Relaxed point defects in Pb4Sn2Sb2O13 (C2221)

Each is one defect in a periodic cell, named by the atoms that it adds and removes. Nearby atoms may have rearranged, and its site needn't be the most stable one. Unless it was free, the lattice is the bulk crystal's, which may come from another functional.

One interstitial Pb atom (O52Pb17Sb8Sn8, charge +4), loosely relaxed in r2SCAN:
85
Lattice="0 -10.6005 0 -10.6025 0 0 0 0 -10.618" pbc="T T T"
O -9.99 -10.566 -10.59
O -0.595 -5.346 -10.591
O -2.668 -3.198 -10.603
O -8.006 -8.613 -10.519
O -5.272 -8.02 -10.107
O -0.012 -2.784 -10.133
Sb -6.502 -9.294 -9.315
Pb -1.867 -9.182 -9.255
Sn -4.028 -6.56 -9.331
Pb -9.33 -6.18 -9.296
Sb -1.371 -3.952 -9.32
Pb -6.49 -3.918 -9.331
Sn -9.265 -1.512 -9.337
Pb -4.025 -1.465 -9.311
Pb -9.573 -9.127 -8.96
O -7.9 -10.594 -8.631
O -2.587 -5.296 -8.526
O -2.048 -2.628 -8.05
O -5.242 -10.051 -7.99
O -7.334 -8.043 -8.028
O -3.289 -7.963 -7.967
O -5.318 -5.802 -7.993
O -10.578 -4.661 -8.012
O -10.515 -0.558 -8.042
O -8.46 -2.722 -7.941
O -2.66 -10.535 -7.454
O -8.048 -5.334 -7.444
Sn -6.609 -6.658 -6.694
Pb -1.394 -6.614 -6.653
Pb -4.077 -3.994 -6.671
Sn -1.251 -1.314 -6.704
Sb -3.986 -9.289 -6.615
Sb -9.247 -3.969 -6.622
Pb -6.671 -1.362 -6.593
Pb -9.347 -9.152 -6.104
O -5.292 -8.032 -5.899
O -10.569 -2.718 -5.911
O -0.423 -10.552 -5.358
O -2.628 -8.512 -5.39
O -5.793 -5.333 -5.35
O -2.687 -5.283 -5.354
O -7.93 -3.201 -5.363
O -7.997 -7.419 -5.308
O -9.997 -5.318 -5.326
O -2.584 -2.034 -5.294
O -4.697 -0.016 -5.314
O -7.972 -10.552 -5.183
O -5.252 -2.605 -4.788
O -10.562 -7.913 -4.686
Sn -1.36 -9.308 -3.97
Sb -9.252 -6.587 -3.956
Pb -4.048 -6.587 -3.997
Sn -6.575 -3.988 -4.018
Pb -1.37 -3.918 -4.014
Sb -3.94 -1.361 -4.016
Pb -6.534 -9.261 -3.883
Pb -9.323 -1.384 -3.928
O -7.982 -5.298 -3.209
O -2.723 -0.028 -3.192
O -8.472 -7.95 -2.756
O -0.002 -10.159 -2.702
O -10.586 -5.921 -2.658
O -5.287 -4.821 -2.687
O -7.346 -2.652 -2.664
O -3.185 -2.665 -2.734
O -5.285 -0.634 -2.706
O -2.064 -7.984 -2.601
O -7.857 -0.022 -2.163
O -2.57 -5.353 -2.08
Sn -9.277 -9.286 -1.47
Pb -4.042 -9.213 -1.47
Pb -9.245 -3.844 -1.485
Pb -6.569 -6.507 -1.368
Sn -3.968 -3.995 -1.379
Sb -6.604 -1.351 -1.379
Sb -1.3 -6.674 -1.349
Pb -1.375 -1.286 -1.347
O -10.569 -7.913 -0.603
O -5.283 -2.586 -0.615
O -7.922 -2.15 -0.111
O -2.83 -10.558 -0.029
O -2.639 -7.426 -0.02
O -4.858 -5.275 -0.041
O -7.97 -5.129 -0.049
O -5.862 -0.02 -0.048

One interstitial Pb atom (O52Pb17Sb8Sn8, charge +2), loosely relaxed in r2SCAN:
85
Lattice="0 -10.6005 0 -10.6025 0 0 0 0 -10.618" pbc="T T T"
O -7.935 -8.548 -10.566
O -0.663 -5.304 -10.613
O -2.664 -3.172 -10.597
O -5.326 -8.03 -10.083
O -0.009 -2.682 -10.083
Pb -1.322 -9.848 -9.311
Sb -6.599 -9.304 -9.294
Pb -8.728 -6.612 -9.326
Sn -4.11 -6.611 -9.291
Pb -6.471 -3.887 -9.317
Sb -1.34 -3.864 -9.303
Pb -4.052 -1.464 -9.3
Sn -9.242 -1.346 -9.3
Pb -1.011 -6.981 -8.957
O -2.582 -5.282 -8.601
O -7.883 -10.587 -8.501
O -5.27 -9.994 -7.98
O -7.302 -7.945 -8.02
O -5.342 -5.763 -7.96
O -0.023 -4.664 -7.997
O -2.098 -2.597 -8.028
O -10.589 -0.575 -7.96
O -3.24 -7.91 -7.942
O -8.521 -2.668 -7.93
O -2.693 -10.594 -7.393
O -8.002 -5.297 -7.39
Pb -9.367 -9.295 -6.67
Sb -3.955 -9.249 -6.656
Sb -9.282 -3.973 -6.656
Sn -6.591 -6.617 -6.605
Pb -4.082 -3.961 -6.554
Pb -6.678 -1.355 -6.648
Sn -1.316 -1.346 -6.602
Pb -1.384 -6.588 -6.064
O -5.267 -8.007 -5.883
O -0.007 -2.749 -5.88
O -7.961 -3.208 -5.369
O -8.003 -10.567 -5.347
O -4.688 -10.588 -5.322
O -2.633 -8.532 -5.342
O -7.943 -7.412 -5.259
O -9.971 -5.321 -5.305
O -5.764 -5.293 -5.288
O -0.447 0 -5.317
O -2.65 -2.095 -5.241
O -2.801 -5.155 -5.057
O -5.295 -2.576 -4.75
O -10.592 -7.884 -4.685
Sn -1.316 -9.325 -3.961
Pb -6.673 -9.234 -3.986
Sb -9.231 -6.633 -3.959
Sn -6.628 -3.957 -3.996
Pb -9.329 -1.289 -3.983
Sb -3.989 -1.316 -3.994
Pb -4.148 -6.572 -3.881
Pb -1.388 -3.813 -3.871
O -7.982 -5.315 -3.194
O -2.71 -0.037 -3.193
O -8.528 -7.949 -2.684
O -0.002 -5.882 -2.704
O -5.31 -4.766 -2.662
O -3.254 -2.639 -2.708
O -5.3 -0.596 -2.66
O -0.008 -10.104 -2.638
O -2.102 -7.953 -2.644
O -7.378 -2.642 -2.621
O -2.604 -5.296 -2.141
O -7.9 -0.009 -2.109
Pb -3.973 -9.327 -1.375
Pb -6.481 -6.567 -1.431
Sb -1.335 -6.621 -1.441
Pb -9.173 -3.896 -1.38
Pb -1.275 -1.401 -1.437
Sb -6.638 -1.321 -1.356
Sn -9.304 -9.274 -1.32
Sn -3.988 -3.974 -1.337
O -0.034 -7.846 -0.601
O -5.315 -2.577 -0.599
O -7.721 -5.163 -0.125
O -7.922 -2.106 -0.054
O -2.758 -0.243 -0.127
O -2.617 -7.297 -0.015
O -4.849 -5.283 -0.02
O -10.106 -0.041 -0.008
O -5.886 -0.026 -0.005

One interstitial Pb atom (O52Pb17Sb8Sn8, charge +3, atomic moments summing to 0.9 μB), loosely relaxed in r2SCAN:
85
Lattice="0 -10.6005 0 -10.6025 0 0 0 0 -10.618" pbc="T T T"
O -7.959 -8.525 -10.55
O -0.67 -5.316 -10.605
O -2.665 -3.168 -10.596
O -10.13 -0.014 -10.603
O -5.338 -8.027 -10.096
O -0.008 -2.673 -10.092
Pb -1.278 -9.858 -9.258
Sb -6.602 -9.306 -9.3
Pb -8.754 -6.653 -9.274
Sn -4.131 -6.608 -9.296
Pb -6.486 -3.898 -9.307
Sb -1.336 -3.853 -9.305
Pb -4.048 -1.453 -9.292
Sn -9.232 -1.349 -9.305
Pb -1.042 -6.973 -9.007
O -2.559 -5.308 -8.617
O -7.889 -10.58 -8.505
O -5.271 -9.987 -7.984
O -7.297 -7.932 -8.025
O -3.243 -7.908 -7.963
O -5.345 -5.752 -7.958
O -0.026 -4.663 -8.005
O -2.105 -2.599 -8.025
O -10.597 -0.583 -7.966
O -8.524 -2.665 -7.93
O -2.67 -10.572 -7.423
O -8.017 -5.312 -7.412
Sb -3.955 -9.238 -6.667
Sb -9.288 -3.972 -6.663
Pb -9.343 -9.302 -6.64
Sn -6.587 -6.608 -6.596
Pb -6.672 -1.364 -6.643
Sn -1.321 -1.353 -6.592
Pb -4.073 -3.968 -6.548
Pb -1.338 -6.624 -6.093
O -5.268 -8.006 -5.886
O -0.007 -2.748 -5.881
O -2.618 -8.514 -5.363
O -7.96 -3.227 -5.378
O -7.993 -10.579 -5.333
O -4.663 -10.585 -5.335
O -0.452 -10.599 -5.322
O -7.947 -7.405 -5.265
O -9.988 -5.33 -5.32
O -5.752 -5.287 -5.288
O -2.656 -2.102 -5.244
O -2.738 -5.21 -5.102
O -5.298 -2.571 -4.753
O -10.598 -7.879 -4.683
Sn -1.322 -9.33 -3.963
Pb -6.669 -9.235 -3.98
Sb -9.228 -6.626 -3.96
Sn -6.627 -3.957 -3.993
Pb -9.328 -1.294 -3.971
Sb -3.989 -1.316 -3.993
Pb -4.134 -6.582 -3.89
Pb -1.373 -3.821 -3.878
O -7.986 -5.31 -3.191
O -2.714 -0.033 -3.187
O -2.113 -7.951 -2.654
O -8.531 -7.947 -2.689
O -0.005 -5.873 -2.713
O -5.312 -4.771 -2.661
O -3.25 -2.636 -2.709
O -5.305 -0.589 -2.665
O -0.009 -10.103 -2.638
O -7.382 -2.64 -2.622
O -2.607 -5.291 -2.148
O -7.908 -0.003 -2.09
Sb -1.337 -6.618 -1.462
Pb -3.963 -9.324 -1.362
Pb -6.499 -6.573 -1.426
Pb -9.174 -3.91 -1.368
Pb -1.277 -1.388 -1.429
Sb -6.638 -1.32 -1.357
Sn -9.313 -9.262 -1.324
Sn -3.995 -3.967 -1.34
O -0.045 -7.838 -0.609
O -5.312 -2.568 -0.594
O -7.776 -5.228 -0.059
O -7.927 -2.11 -0.06
O -2.696 -0.185 -0.055
O -2.616 -7.288 -0.016
O -4.862 -5.276 -0.021
O -5.886 -0.019 -0.01

One interstitial Sb atom (O52Pb16Sb9Sn8, charge +5), loosely relaxed in r2SCAN:
85
Lattice="0 -10.6005 0 -10.6025 0 0 0 0 -10.618" pbc="T T T"
O -7.989 -8.533 -10.551
O -0.602 -5.344 -10.602
O -7.909 -2.038 -10.605
O -2.616 -0.033 -10.61
O -7.892 -5.591 -10.501
O -2.711 -3.283 -10.528
O -5.01 -5.297 -10.306
O -0.009 -2.714 -10.103
O -5.508 -7.764 -9.943
Sb -6.683 -9.354 -9.318
Pb -9.761 -6.8 -9.325
Sn -3.707 -6.626 -9.253
Sb -1.304 -3.944 -9.288
Sn -9.363 -1.277 -9.28
Pb -1.287 -9.391 -9.222
Sb -6.584 -6.191 -9.236
Pb -6.509 -3.122 -9.195
Pb -3.814 -1.333 -9.198
O -7.932 -10.573 -8.469
O -2.492 -5.272 -8.437
O -7.294 -7.732 -8.134
O -10.491 -4.7 -8.052
O -5.309 -9.932 -8.007
O -8.529 -2.639 -7.982
O -2.043 -2.631 -8.021
O -3.175 -8.01 -7.922
O -5.228 -5.999 -7.854
O -0.034 -0.489 -7.944
O -7.728 -5.282 -7.567
O -2.722 -0.021 -7.408
Sb -9.223 -3.972 -6.7
Pb -9.404 -9.363 -6.581
Sb -3.974 -9.281 -6.635
Sn -1.295 -1.352 -6.608
Pb -1.316 -6.669 -6.517
Pb -3.968 -3.923 -6.536
Pb -6.605 -1.337 -6.491
Sn -6.601 -6.637 -6.342
O -10.563 -2.762 -5.918
O -5.314 -8.09 -5.825
O -9.885 -5.374 -5.434
O -7.893 -3.273 -5.416
O -2.662 -8.528 -5.347
O -2.654 -2.128 -5.255
O -7.985 -0.046 -5.255
O -4.707 -0.04 -5.322
O -0.456 -0.016 -5.304
O -7.987 -7.467 -5.198
O -5.702 -5.291 -5.193
O -2.629 -5.268 -5.227
O -0.031 -7.883 -4.728
O -5.308 -2.578 -4.719
Pb -6.63 -9.34 -3.961
Sn -1.323 -9.308 -3.979
Sb -9.328 -6.639 -3.983
Sb -3.965 -1.353 -3.963
Pb -3.935 -6.63 -3.913
Sn -6.616 -3.96 -3.937
Pb -1.374 -3.871 -3.908
Pb -9.395 -1.329 -3.947
O -8.008 -5.359 -3.192
O -2.732 -0.02 -3.179
O -0.016 -10.115 -2.655
O -8.591 -7.921 -2.67
O -0.042 -5.845 -2.697
O -3.28 -2.692 -2.695
O -5.313 -0.6 -2.682
O -2.081 -7.957 -2.632
O -7.433 -2.656 -2.581
O -5.399 -4.81 -2.522
O -2.669 -5.325 -2.051
O -7.928 -0.018 -2.122
Pb -6.677 -6.758 -1.79
Pb -3.885 -9.304 -1.41
Sb -1.349 -6.624 -1.39
Sb -6.64 -1.288 -1.39
Sn -9.316 -9.297 -1.328
Pb -9.203 -3.964 -1.294
Sn -4.055 -3.976 -1.284
Pb -1.242 -1.309 -1.347
O -0.015 -7.848 -0.623
O -5.36 -2.551 -0.579
O -2.643 -7.421 -0.1
O -5.896 -10.571 -0.035
O -10.174 -0.004 -0.01

One interstitial Sb atom (O52Pb16Sb9Sn8, charge +3), relaxed in r2SCAN:
85
Lattice="0 -10.6005 0 -10.6025 0 0 0 0 -10.618" pbc="T T T"
O -0.632 -5.329 -10.601
O -2.67 -3.203 -10.601
O -9.944 -10.531 -10.549
O -8.042 -8.641 -10.499
O -5.267 -8.004 -10.114
O -0.022 -2.785 -10.138
Sb -6.478 -9.263 -9.309
Pb -1.832 -9.226 -9.316
Sn -4.014 -6.559 -9.316
Pb -9.271 -6.209 -9.312
Sb -1.367 -3.958 -9.311
Pb -6.47 -3.917 -9.344
Sn -9.281 -1.561 -9.321
Pb -4.025 -1.468 -9.307
Sb -9.502 -9.22 -9.07
O -7.971 -10.519 -8.65
O -2.606 -5.267 -8.502
O -7.35 -8.008 -8.058
O -2.026 -2.586 -8.074
O -10.494 -0.496 -8.06
O -5.263 -10.039 -7.982
O -3.289 -7.954 -7.954
O -5.328 -5.806 -7.992
O -10.59 -4.648 -7.994
O -8.462 -2.713 -7.92
O -2.699 -10.553 -7.422
O -8.039 -5.305 -7.396
Pb -1.357 -6.673 -6.669
Sn -6.622 -6.638 -6.672
Pb -4.053 -4.02 -6.675
Sn -1.27 -1.282 -6.692
Sb -3.986 -9.275 -6.618
Sb -9.261 -3.966 -6.616
Pb -6.636 -1.397 -6.517
Pb -9.287 -9.22 -6.147
O -5.315 -8.04 -5.903
O -10.566 -2.684 -5.922
O -2.647 -8.493 -5.373
O -2.654 -5.318 -5.371
O -0.476 -10.586 -5.32
O -7.963 -7.36 -5.268
O -10.021 -5.288 -5.3
O -5.76 -5.312 -5.343
O -7.94 -3.2 -5.348
O -2.618 -2.072 -5.302
O -4.705 -0.007 -5.31
O -7.881 -0.067 -5.096
O -5.281 -2.585 -4.772
O -10.575 -7.892 -4.686
Sn -1.349 -9.296 -3.977
Sb -9.259 -6.589 -3.964
Pb -4.028 -6.597 -4.014
Sn -6.587 -3.992 -4.012
Pb -1.355 -3.944 -4.032
Sb -3.945 -1.353 -4.022
Pb -6.537 -9.264 -3.885
Pb -9.337 -1.395 -3.917
O -7.993 -5.289 -3.206
O -2.727 -0.024 -3.208
O -8.473 -7.936 -2.751
O -0.015 -10.159 -2.695
O -5.288 -4.809 -2.682
O -3.2 -2.648 -2.721
O -5.287 -0.632 -2.692
O -2.063 -7.988 -2.591
O -10.575 -5.923 -2.634
O -7.346 -2.653 -2.645
O -2.573 -5.339 -2.123
O -7.866 -0.018 -2.14
Sn -9.29 -9.273 -1.508
Pb -4.037 -9.227 -1.487
Pb -9.233 -3.866 -1.494
Pb -6.544 -6.481 -1.389
Sn -3.965 -3.998 -1.374
Sb -6.613 -1.342 -1.367
Pb -1.45 -1.338 -1.392
Sb -1.315 -6.66 -1.339
O -10.589 -7.937 -0.597
O -5.29 -2.585 -0.614
O -7.872 -5.086 -0.116
O -7.922 -2.128 -0.087
O -2.888 -0.06 -0.113
O -2.667 -7.377 -0.043
O -4.842 -5.268 -0.031
O -5.888 -0.015 -0.023

One interstitial Sb atom (O52Pb16Sb9Sn8, charge +4, atomic moments summing to 0.9 μB), loosely relaxed in r2SCAN:
85
Lattice="0 -10.6005 0 -10.6025 0 0 0 0 -10.618" pbc="T T T"
O -0.617 -5.351 -10.59
O -2.668 -3.2 -10.603
O -9.948 -10.54 -10.537
O -8.09 -8.652 -10.443
O -0.024 -2.798 -10.155
O -5.287 -7.996 -10.113
Sb -6.478 -9.267 -9.297
Pb -1.82 -9.164 -9.299
Sn -4.026 -6.552 -9.323
Pb -9.31 -6.256 -9.284
Sb -1.369 -3.965 -9.317
Pb -6.484 -3.932 -9.336
Sn -9.27 -1.602 -9.334
Pb -4.013 -1.458 -9.303
Sb -9.518 -9.296 -9.027
O -7.967 -10.543 -8.642
O -2.605 -5.274 -8.507
O -2.014 -2.587 -8.079
O -10.462 -0.506 -8.072
O -5.251 -10.048 -7.982
O -7.348 -8.038 -8.024
O -3.285 -7.962 -7.976
O -5.326 -5.803 -7.991
O -10.582 -4.657 -8.005
O -8.447 -2.732 -7.924
O -2.662 -10.531 -7.452
O -8.049 -5.332 -7.411
Sn -6.614 -6.645 -6.676
Pb -1.371 -6.641 -6.669
Pb -4.06 -4.012 -6.675
Sn -1.254 -1.284 -6.705
Sb -3.976 -9.279 -6.62
Sb -9.254 -3.975 -6.617
Pb -6.645 -1.386 -6.526
Pb -9.316 -9.158 -6.141
O -5.296 -8.033 -5.904
O -10.559 -2.687 -5.932
O -0.438 -10.552 -5.359
O -2.631 -8.498 -5.386
O -2.662 -5.303 -5.369
O -7.937 -3.199 -5.354
O -7.98 -7.395 -5.286
O -10.014 -5.301 -5.306
O -5.774 -5.317 -5.344
O -2.596 -2.043 -5.303
O -4.698 -0.008 -5.319
O -7.943 -10.583 -5.149
O -5.272 -2.585 -4.78
O -10.557 -7.908 -4.691
Sn -1.352 -9.299 -3.977
Sb -9.254 -6.586 -3.957
Pb -4.033 -6.59 -4.009
Sn -6.582 -3.987 -4.014
Pb -1.359 -3.934 -4.032
Sb -3.941 -1.35 -4.024
Pb -6.537 -9.25 -3.89
Pb -9.331 -1.384 -3.927
O -7.984 -5.295 -3.209
O -2.723 -0.022 -3.203
O -0.013 -10.166 -2.702
O -8.47 -7.937 -2.746
O -5.292 -4.809 -2.679
O -7.348 -2.645 -2.655
O -3.193 -2.646 -2.725
O -5.285 -0.623 -2.699
O -2.065 -7.983 -2.6
O -10.579 -5.928 -2.644
O -2.572 -5.342 -2.102
O -7.865 -0.01 -2.14
Sn -9.296 -9.273 -1.502
Pb -4.042 -9.215 -1.48
Pb -9.242 -3.88 -1.487
Pb -6.559 -6.476 -1.377
Sn -3.967 -3.991 -1.375
Sb -6.609 -1.339 -1.374
Pb -1.452 -1.323 -1.381
Sb -1.311 -6.667 -1.343
O -10.599 -7.948 -0.598
O -5.283 -2.573 -0.613
O -2.851 -10.583 -0.06
O -7.939 -5.13 -0.063
O -7.919 -2.145 -0.103
O -2.661 -7.399 -0.03
O -4.852 -5.267 -0.037
O -5.893 -0.005 -0.025

One interstitial Sn atom (O52Pb16Sb8Sn9, charge +4), loosely relaxed in r2SCAN:
85
Lattice="0 -10.6005 0 -10.6025 0 0 0 0 -10.618" pbc="T T T"
O -10.157 -10.597 -10.616
O -7.954 -5.512 -10.571
O -0.613 -5.333 -10.601
O -7.918 -2.048 -10.61
O -2.616 -0.023 -10.6
O -7.958 -8.513 -10.55
O -2.693 -3.258 -10.535
O -4.93 -5.319 -10.421
O -0.01 -2.711 -10.083
O -5.433 -7.857 -9.959
Sb -6.658 -9.346 -9.297
Pb -9.754 -6.74 -9.321
Sn -3.759 -6.625 -9.255
Sn -6.611 -6.253 -9.321
Sb -1.317 -3.937 -9.28
Sn -9.354 -1.283 -9.272
Pb -1.281 -9.374 -9.22
Pb -6.551 -3.21 -9.223
Pb -3.828 -1.333 -9.198
O -7.919 -10.581 -8.472
O -2.511 -5.273 -8.444
O -7.299 -7.794 -8.098
O -5.301 -9.97 -7.978
O -10.521 -4.691 -8.034
O -8.525 -2.643 -7.969
O -2.053 -2.628 -8.011
O -3.179 -7.996 -7.907
O -5.249 -5.941 -7.884
O -0.026 -0.49 -7.937
O -7.844 -5.286 -7.494
O -2.715 -0.015 -7.398
Sb -9.222 -3.985 -6.681
Pb -9.386 -9.349 -6.594
Sb -3.97 -9.279 -6.625
Pb -3.985 -3.96 -6.555
Sn -1.294 -1.35 -6.603
Pb -1.328 -6.677 -6.524
Pb -6.612 -1.335 -6.499
Sn -6.606 -6.63 -6.412
O -10.56 -2.756 -5.912
O -5.306 -8.073 -5.829
O -9.931 -5.351 -5.388
O -7.908 -3.243 -5.393
O -2.656 -8.528 -5.337
O -7.982 -0.033 -5.261
O -4.7 -0.032 -5.305
O -0.45 -0.017 -5.296
O -7.972 -7.448 -5.204
O -5.712 -5.294 -5.22
O -2.64 -5.28 -5.237
O -2.646 -2.125 -5.244
O -0.024 -7.89 -4.728
O -5.301 -2.573 -4.725
Pb -6.625 -9.326 -3.968
Sn -1.316 -9.31 -3.97
Sb -9.325 -6.641 -3.987
Sn -6.613 -3.954 -3.956
Sb -3.958 -1.356 -3.953
Pb -3.952 -6.628 -3.926
Pb -1.373 -3.884 -3.915
Pb -9.387 -1.329 -3.949
O -8.012 -5.345 -3.206
O -2.72 -0.027 -3.17
O -8.579 -7.922 -2.676
O -0.034 -5.865 -2.684
O -3.28 -2.698 -2.683
O -5.305 -0.602 -2.67
O -0.004 -10.108 -2.645
O -2.081 -7.964 -2.621
O -5.381 -4.803 -2.563
O -7.413 -2.654 -2.583
O -2.653 -5.331 -2.059
O -7.912 -0.014 -2.106
Pb -6.681 -6.709 -1.807
Pb -3.891 -9.284 -1.381
Sb -1.346 -6.634 -1.379
Sb -6.631 -1.297 -1.376
Sn -9.301 -9.289 -1.319
Sn -4.049 -4.001 -1.27
Pb -9.231 -3.946 -1.323
Pb -1.248 -1.31 -1.341
O -0.006 -7.85 -0.609
O -5.357 -2.567 -0.568
O -2.623 -7.428 -0.071
O -5.891 -10.591 -0.014

One interstitial Sn atom (O52Pb16Sb8Sn9, charge +2), loosely relaxed in r2SCAN:
85
Lattice="0 -10.6005 0 -10.6025 0 0 0 0 -10.618" pbc="T T T"
O -2.558 -7.295 -10.572
O -2.646 -3.209 -10.574
O -10.095 -0.048 -10.614
O -5.878 -0.032 -10.614
O -7.937 -8.563 -10.546
O -0.649 -5.368 -10.548
O -5.324 -8.042 -10.077
O -10.596 -2.698 -10.073
Pb -1.307 -9.814 -9.285
Sb -6.597 -9.312 -9.279
Pb -8.785 -6.638 -9.29
Sn -4.122 -6.628 -9.275
Pb -6.483 -3.909 -9.304
Sb -1.316 -3.871 -9.277
Pb -4.037 -1.465 -9.292
Sn -9.233 -1.352 -9.289
Sn -1.084 -6.93 -9.043
O -2.514 -5.354 -8.597
O -7.869 -0.003 -8.488
O -5.254 -10 -7.975
O -7.3 -7.961 -7.999
O -0.005 -4.673 -7.981
O -2.091 -2.624 -8.003
O -3.224 -7.921 -7.946
O -5.331 -5.768 -7.944
O -8.511 -2.677 -7.92
O -10.579 -0.579 -7.949
O -7.991 -5.307 -7.375
O -2.679 -0.003 -7.383
Pb -9.357 -9.298 -6.666
Sb -3.938 -9.261 -6.648
Sn -6.584 -6.626 -6.594
Sb -9.266 -3.982 -6.641
Pb -6.669 -1.363 -6.635
Sn -1.304 -1.353 -6.591
Pb -4.077 -3.961 -6.521
Pb -1.346 -6.616 -6.135
O -5.25 -8.015 -5.88
O -10.597 -2.758 -5.871
O -7.947 -3.212 -5.356
O -7.989 -10.582 -5.33
O -4.677 -10.599 -5.311
O -2.614 -8.541 -5.343
O -9.954 -5.331 -5.296
O -5.754 -5.302 -5.279
O -0.436 -0.015 -5.302
O -7.925 -7.425 -5.243
O -2.64 -2.107 -5.234
O -2.782 -5.17 -5.069
O -10.575 -7.898 -4.681
O -5.281 -2.591 -4.735
Sn -1.305 -9.333 -3.958
Pb -6.667 -9.243 -3.984
Sb -9.219 -6.644 -3.953
Sn -6.618 -3.972 -3.984
Pb -9.321 -1.298 -3.972
Sb -3.973 -1.329 -3.985
Pb -4.12 -6.585 -3.888
Pb -1.37 -3.836 -3.881
O -7.973 -5.325 -3.183
O -2.702 -0.043 -3.187
O -8.521 -7.955 -2.669
O -10.59 -5.891 -2.693
O -5.297 -4.782 -2.651
O -3.238 -2.651 -2.695
O 0 -10.107 -2.626
O -2.096 -7.968 -2.631
O -7.361 -2.656 -2.606
O -5.283 -0.61 -2.643
O -2.585 -5.311 -2.114
O -7.886 -0.019 -2.099
Pb -3.984 -9.38 -1.379
Pb -6.491 -6.574 -1.414
Sb -1.315 -6.64 -1.448
Pb -9.145 -3.899 -1.375
Pb -1.261 -1.403 -1.419
Sn -9.292 -9.285 -1.307
Sn -3.979 -3.983 -1.327
Sb -6.628 -1.333 -1.34
O -0.031 -7.856 -0.582
O -5.301 -2.586 -0.584
O -7.73 -5.175 -0.113
O -2.755 -0.252 -0.124
O -4.828 -5.297 -0.006
O -7.916 -2.115 -0.044

One interstitial Sn atom (O52Pb16Sb8Sn9, charge +3, atomic moments summing to 0.9 μB), loosely relaxed in r2SCAN:
85
Lattice="0 -10.6005 0 -10.6025 0 0 0 0 -10.618" pbc="T T T"
O -2.578 -7.288 -10.594
O -2.649 -3.201 -10.573
O -10.116 -0.024 -10.591
O -5.879 -0.025 -10.616
O -7.961 -8.537 -10.531
O -0.66 -5.376 -10.546
O -5.336 -8.04 -10.09
O -10.594 -2.695 -10.08
Sb -6.601 -9.312 -9.286
Sn -4.149 -6.625 -9.281
Pb -6.498 -3.918 -9.294
Sb -1.317 -3.859 -9.28
Sn -9.225 -1.355 -9.294
Pb -4.027 -1.449 -9.28
Pb -1.248 -9.789 -9.23
Pb -8.816 -6.676 -9.232
Sn -1.135 -6.918 -9.116
O -2.503 -5.374 -8.614
O -7.875 -10.597 -8.489
O -5.255 -9.99 -7.979
O -7.295 -7.942 -8.009
O -3.215 -7.915 -7.973
O -0.012 -4.68 -7.991
O -2.1 -2.629 -7.997
O -10.591 -0.589 -7.959
O -5.332 -5.755 -7.937
O -8.514 -2.676 -7.919
O -2.657 -10.584 -7.413
O -8.007 -5.323 -7.395
Sb -3.935 -9.25 -6.662
Pb -9.331 -9.318 -6.633
Sn -6.579 -6.619 -6.585
Sb -9.273 -3.983 -6.648
Pb -6.663 -1.37 -6.63
Sn -1.31 -1.36 -6.584
Pb -4.059 -3.979 -6.512
Pb -1.299 -6.656 -6.176
O -5.245 -8.012 -5.887
O -10.597 -2.758 -5.873
O -2.598 -8.522 -5.367
O -7.948 -3.233 -5.364
O -7.976 -10.59 -5.313
O -4.65 -10.594 -5.324
O -9.976 -5.343 -5.313
O -5.743 -5.299 -5.276
O -0.439 -0.014 -5.307
O -7.928 -7.421 -5.247
O -2.645 -2.114 -5.235
O -2.702 -5.245 -5.121
O -10.589 -7.886 -4.682
O -5.283 -2.586 -4.739
Sn -1.311 -9.337 -3.962
Pb -6.656 -9.242 -3.97
Sb -9.218 -6.639 -3.956
Sn -6.616 -3.97 -3.981
Pb -9.32 -1.3 -3.96
Sb -3.975 -1.328 -3.983
Pb -4.11 -6.599 -3.901
Pb -1.357 -3.842 -3.889
O -7.979 -5.321 -3.182
O -2.704 -0.04 -3.18
O -8.531 -7.954 -2.672
O -10.589 -5.882 -2.699
O -5.299 -4.785 -2.651
O -3.236 -2.647 -2.696
O -0.003 -10.101 -2.625
O -2.109 -7.968 -2.644
O -7.367 -2.655 -2.605
O -5.287 -0.601 -2.647
O -2.59 -5.302 -2.128
O -7.894 -0.013 -2.081
Sb -1.324 -6.634 -1.476
Pb -3.966 -9.378 -1.356
Pb -6.504 -6.588 -1.406
Pb -9.14 -3.921 -1.355
Pb -1.259 -1.388 -1.409
Sn -9.302 -9.274 -1.306
Sn -3.985 -3.976 -1.33
Sb -6.627 -1.331 -1.341
O -0.054 -7.845 -0.577
O -5.299 -2.577 -0.579
O -7.786 -5.257 -0.032
O -4.845 -5.289 -0.009
O -7.917 -2.121 -0.047
O -2.671 -0.185 -0.033
